Relaxed structures from a DFT study of a vacancy of In in InGaZnO4 (P2/m)

They can include metastable forms and reference structures, such as a clean host or a free molecule. Learned potentials proposed many of the starting structures, and made any amorphous part.

A periodic cell (Ga24In23O96Zn24, charge -2, net moment 1 μB), relaxed in HSE06:
167
Lattice="-6.6269 -7.6318 8.5523 -6.6422 7.5823 -8.6074 -3.3892 -9.5682 -8.6349" pbc="T T T"
O -9.951 -1.942 -14.972
Ga -8.336 -2.912 -14.722
O -13.345 -5.805 -12.826
O -6.725 -5.791 -12.805
O -8.377 -2.922 -12.804
O -10.008 -0.077 -12.796
O -9.999 -5.77 -12.688
O -11.599 -2.939 -12.723
O -8.313 2.804 -12.667
In -11.682 -4.843 -11.697
In -8.34 -4.812 -11.688
In -9.99 -1.98 -11.682
In -8.313 0.878 -11.668
O -11.698 -6.749 -10.69
O -8.369 -1.034 -10.677
O -8.362 -6.723 -10.566
O -10.015 -3.879 -10.563
O -6.745 -3.893 -10.62
Zn -11.674 -6.733 -8.693
Zn -5.038 -6.694 -8.725
Zn -6.701 -3.862 -8.666
Zn -8.331 -1.014 -8.706
Ga -13.358 -9.613 -8.634
Ga -6.713 -9.586 -8.627
Ga -8.368 -6.73 -8.623
Ga -10.028 -3.875 -8.629
Ga -5.067 -0.998 -8.6
Ga -6.674 1.847 -8.609
Ga -8.324 4.696 -8.605
O -13.4 -7.723 -8.468
O -6.744 -7.697 -8.449
O -8.426 -4.845 -8.402
O -10.065 -1.991 -8.425
O -6.715 3.728 -8.383
O -9.964 -7.651 -8.346
O -11.623 -4.787 -8.324
O -8.268 0.919 -8.29
O -5.01 -4.788 -8.217
O -6.662 -1.939 -8.208
O -13.384 -9.619 -6.547
O -6.716 -9.59 -6.524
O -15.026 -6.788 -6.481
O -8.365 -6.743 -6.505
O -10.05 -3.883 -6.453
O -11.69 -1.033 -6.454
O -9.929 -9.545 -6.407
O -11.608 -6.696 -6.42
O -3.408 -3.875 -6.392
O -5.062 -1.01 -6.396
O -6.72 1.852 -6.402
O -8.357 4.691 -6.445
O -4.96 -6.685 -6.306
O -13.238 -3.839 -6.336
O -6.624 -3.821 -6.289
O -8.283 -0.954 -6.298
O -9.918 1.889 -6.347
O -4.919 4.776 -6.319
Zn -11.648 -10.535 -6.066
Ga -8.323 -10.524 -6.15
Zn -5.026 -10.522 -6.095
Zn -13.313 -7.695 -6.099
Ga -9.976 -7.665 -6.135
Zn -6.674 -7.664 -6.1
Ga -3.351 -7.647 -6.129
Ga -11.635 -4.826 -6.139
Zn -8.342 -4.81 -6.084
Ga -5.01 -4.797 -6.131
Zn -9.988 -1.952 -6.053
Ga -6.665 -1.935 -6.124
Ga -8.306 0.922 -6.114
Zn -4.998 0.936 -6.051
Zn -3.374 -1.947 -6.027
Zn -6.642 3.785 -6.037
O -8.139 -10.613 -4.303
O -9.964 -7.468 -4.286
O -11.859 -10.65 -4.197
O -11.646 -4.829 -4.208
O -5.017 -4.807 -4.176
O -13.293 -1.96 -4.208
O -6.664 -1.932 -4.173
O -8.318 0.923 -4.172
O -9.984 -13.392 -4.148
O -13.294 -7.664 -4.135
O -6.669 -7.661 -4.102
O -8.304 -4.746 -4.098
O -9.962 -1.937 -4.068
O -11.6 0.916 -4.079
O -4.965 0.942 -4.055
O -3.314 -1.916 -4.044
In -6.675 -9.615 -3.198
In -8.368 -6.692 -3.189
In -11.63 -12.372 -3.103
In -8.406 -12.341 -3.105
In -13.234 -9.594 -3.094
In -11.596 -6.821 -3.095
In -5.019 -6.716 -3.082
In -13.287 -3.894 -3.11
In -9.992 -3.866 -3.078
In -6.664 -3.843 -3.066
In -3.341 -3.847 -3.062
In -11.628 -0.994 -3.067
In -8.314 -0.986 -3.057
In -4.992 -0.975 -3.052
In -9.967 1.886 -3.056
In -3.319 1.904 -3.057
In -1.67 -0.964 -3.035
In -6.636 1.883 -3.049
O -11.703 -14.356 -2.143
O -6.691 -11.475 -2.086
O -9.989 -5.772 -2.075
O -3.367 -5.772 -2.071
O -11.664 -2.919 -2.09
O -5.013 -2.905 -2.065
O -6.663 -0.038 -2.059
O -8.346 -14.324 -1.988
O -5.044 -8.626 -1.98
O -8.191 -8.546 -1.964
O -13.294 -5.767 -1.982
O -6.688 -5.782 -1.983
O -8.317 -2.896 -1.954
O -9.962 -0.033 -1.953
O -10.014 -11.727 -1.892
O -11.873 -8.517 -1.878
O -1.668 -2.878 -1.94
O -3.317 -0.01 -1.939
Ga -8.362 -14.328 -0.057
Ga -10.025 -11.514 -0.061
Zn -6.683 -11.468 -0.117
Zn -9.98 -5.762 -0.106
Zn -3.335 -5.75 -0.084
Zn -11.628 -2.908 -0.102
Zn -4.984 -2.891 -0.068
Zn -6.632 -0.024 -0.054
Zn -8.382 -8.65 0.043
Ga -5.037 -8.617 -0.039
Ga -6.682 -5.773 -0.039
Ga -8.323 -2.905 -0.004
O -6.709 -3.898 0.145
O -9.967 -15.245 0.246
O -8.376 -12.456 0.238
O -10.082 -9.625 0.192
O -11.691 -6.727 0.246
O -5.065 -6.74 0.161
O -8.353 -1.019 0.164
O -1.708 -1.004 0.19
O -6.631 -9.533 0.302
O -8.276 -6.694 0.294
O -9.93 -3.828 0.272
O -3.269 -3.818 0.281
O -11.574 -0.975 0.254
O -4.918 -0.948 0.277
O -6.686 -5.776 2.13
O -8.328 -2.927 2.086
O -8.26 -8.579 2.248
O -4.917 -2.855 2.195
O -9.888 -5.709 2.253
Zn -8.321 -12.427 2.496
Ga -6.634 -9.548 2.468
Ga -8.287 -6.682 2.46
Zn -4.987 -6.683 2.549
Ga -9.928 -3.824 2.461
Zn -6.63 -3.833 2.528
Ga -3.312 -3.809 2.491
O -8.289 -6.701 4.387
In -6.626 -5.698 5.522
O -6.661 -7.63 6.515
Zn -6.624 -7.621 8.504

A periodic cell (Ga24In23O96Zn24, charge -2, net moment 1 μB), relaxed in HSE06:
167
Lattice="-6.6269 -7.6318 8.5523 -6.6422 7.5823 -8.6074 -3.3892 -9.5682 -8.6349" pbc="T T T"
O -9.974 -1.935 -14.917
Ga -8.359 -2.922 -14.735
O -13.353 -5.816 -12.822
O -6.71 -5.786 -12.796
O -8.366 -2.93 -12.788
O -10.014 -0.061 -12.787
O -9.996 -5.784 -12.667
O -11.649 -2.942 -12.69
O -8.316 2.832 -12.656
In -11.684 -4.874 -11.697
In -8.364 -4.844 -11.67
In -10.012 -1.976 -11.692
In -6.691 -1.965 -11.675
In -8.342 0.907 -11.665
O -11.715 -6.748 -10.662
O -6.718 -3.882 -10.672
O -8.369 -1.024 -10.684
O -8.347 -6.717 -10.557
O -10.021 -3.871 -10.561
Ga -13.376 -9.616 -8.66
Zn -11.679 -6.739 -8.703
Zn -5.041 -6.725 -8.69
Zn -6.685 -3.875 -8.676
Zn -8.308 -0.993 -8.7
Ga -8.382 -6.748 -8.635
Ga -10.023 -3.89 -8.635
Ga -5.018 -1.005 -8.603
Ga -6.673 1.858 -8.596
O -13.392 -7.717 -8.37
O -6.764 -7.715 -8.408
O -8.422 -4.862 -8.427
O -10.049 -1.993 -8.423
O -6.722 3.745 -8.421
O -9.982 -7.644 -8.261
O -11.624 -4.795 -8.305
O -4.963 -4.791 -8.325
O -6.621 -1.93 -8.332
O -8.275 0.935 -8.335
O -13.392 -9.623 -6.451
O -15.04 -6.754 -6.456
O -10.034 -3.877 -6.469
O -11.678 -1.039 -6.477
O -5.021 -1.001 -6.519
O -6.672 1.848 -6.51
O -6.736 -9.597 -6.429
O -8.38 -6.743 -6.447
O -3.414 -3.858 -6.437
O -6.619 -3.844 -6.421
O -8.227 -0.947 -6.367
O -9.934 1.885 -6.412
O -8.343 4.673 -6.421
O -9.957 -9.553 -6.339
O -11.6 -6.673 -6.319
O -4.968 -6.667 -6.344
O -13.244 -3.832 -6.336
O -4.939 4.757 -6.278
Ga -8.341 -10.527 -6.175
Ga -9.986 -7.667 -6.171
Zn -9.927 -1.922 -6.219
Zn -11.677 -10.548 -6.121
Zn -5.043 -10.533 -6.071
Zn -13.325 -7.681 -6.107
Zn -6.682 -7.664 -6.073
Ga -3.359 -7.636 -6.122
Ga -11.628 -4.798 -6.136
Zn -8.33 -4.81 -6.07
Ga -5.009 -4.786 -6.118
Ga -6.615 -1.942 -6.128
Ga -8.285 0.942 -6.114
Zn -4.982 0.922 -6.061
Zn -3.352 -1.926 -6.021
Zn -6.645 3.754 -6.002
O -6.437 -2.054 -4.296
O -8.295 1.155 -4.283
O -8.347 -10.538 -4.221
O -9.992 -7.676 -4.22
O -11.622 -4.79 -4.192
O -5.016 -4.804 -4.193
O -10.118 -2.026 -4.211
O -13.266 -1.945 -4.195
O -10.001 -13.39 -4.12
O -11.647 -10.534 -4.116
O -13.296 -7.667 -4.109
O -6.646 -7.652 -4.085
O -8.321 -4.8 -4.1
O -3.314 -1.905 -4.05
O -11.618 0.903 -4.089
O -4.938 0.954 -4.107
In -11.673 -12.454 -3.125
In -8.343 -12.457 -3.119
In -9.995 -9.586 -3.118
In -6.682 -9.577 -3.107
In -11.646 -6.728 -3.109
In -8.318 -6.706 -3.097
In -5.023 -6.677 -3.065
In -13.291 -3.855 -3.092
In -6.714 -3.75 -3.08
In -3.37 -3.818 -3.059
In -5.076 -0.977 -3.08
In -9.903 1.77 -3.07
In -6.679 1.8 -3.071
In -9.942 -3.88 -2.986
In -11.635 -0.956 -2.977
In -1.693 -0.96 -3.045
In -3.343 1.872 -3.039
O -11.7 -14.37 -2.122
O -6.71 -11.488 -2.096
O -8.347 -8.635 -2.107
O -10.006 -5.826 -2.077
O -3.369 -5.744 -2.06
O -11.641 -2.91 -2.073
O -8.354 -14.334 -1.984
O -9.992 -11.495 -2.003
O -11.646 -8.64 -2.002
O -5.016 -8.612 -1.967
O -13.292 -5.765 -1.998
O -6.664 -5.743 -1.967
O -5.016 -2.907 -2.039
O -6.45 0.079 -1.977
O -8.346 -3.103 -1.889
O -1.675 -2.863 -1.931
O -10.171 0.041 -1.872
O -3.306 -0.018 -1.923
Ga -8.355 -14.345 -0.059
Ga -10.004 -11.494 -0.061
Zn -6.681 -11.471 -0.117
Zn -8.322 -8.619 -0.122
Zn -9.967 -5.762 -0.091
Zn -3.346 -5.727 -0.064
Zn -11.635 -2.907 -0.075
Zn -4.997 -2.877 -0.076
Zn -6.662 -0.037 -0.108
Ga -5.034 -8.606 -0.035
Ga -6.674 -5.746 -0.036
Ga -8.334 -2.907 -0.04
Ga -1.689 -2.875 0.01
Ga -3.347 -0.027 -0.005
Zn -0.014 -0.001 -0.025
O -10.026 -9.618 0.123
O -11.686 -6.75 0.114
O -8.392 -12.461 0.173
O -5.072 -6.733 0.161
O -6.701 -3.875 0.245
O -8.38 -1.027 0.232
O -1.732 -0.997 0.245
O -9.953 -15.263 0.27
O -6.62 -9.539 0.279
O -8.26 -6.688 0.278
O -9.944 -3.828 0.33
O -3.284 -3.784 0.306
O -11.593 -0.982 0.349
O -4.926 -0.952 0.372
O -6.687 -5.784 2.149
O -8.244 -8.58 2.25
O -9.884 -5.726 2.227
O -8.346 -2.921 2.172
O -4.91 -2.848 2.293
Ga -9.942 -3.841 2.449
Zn -8.333 -12.403 2.517
Ga -6.63 -9.537 2.472
Ga -8.281 -6.696 2.454
Zn -4.984 -6.686 2.549
Zn -6.635 -3.838 2.519
Ga -3.306 -3.826 2.489
O -8.295 -6.692 4.389
In -6.627 -5.729 5.522
O -6.711 -7.633 6.548
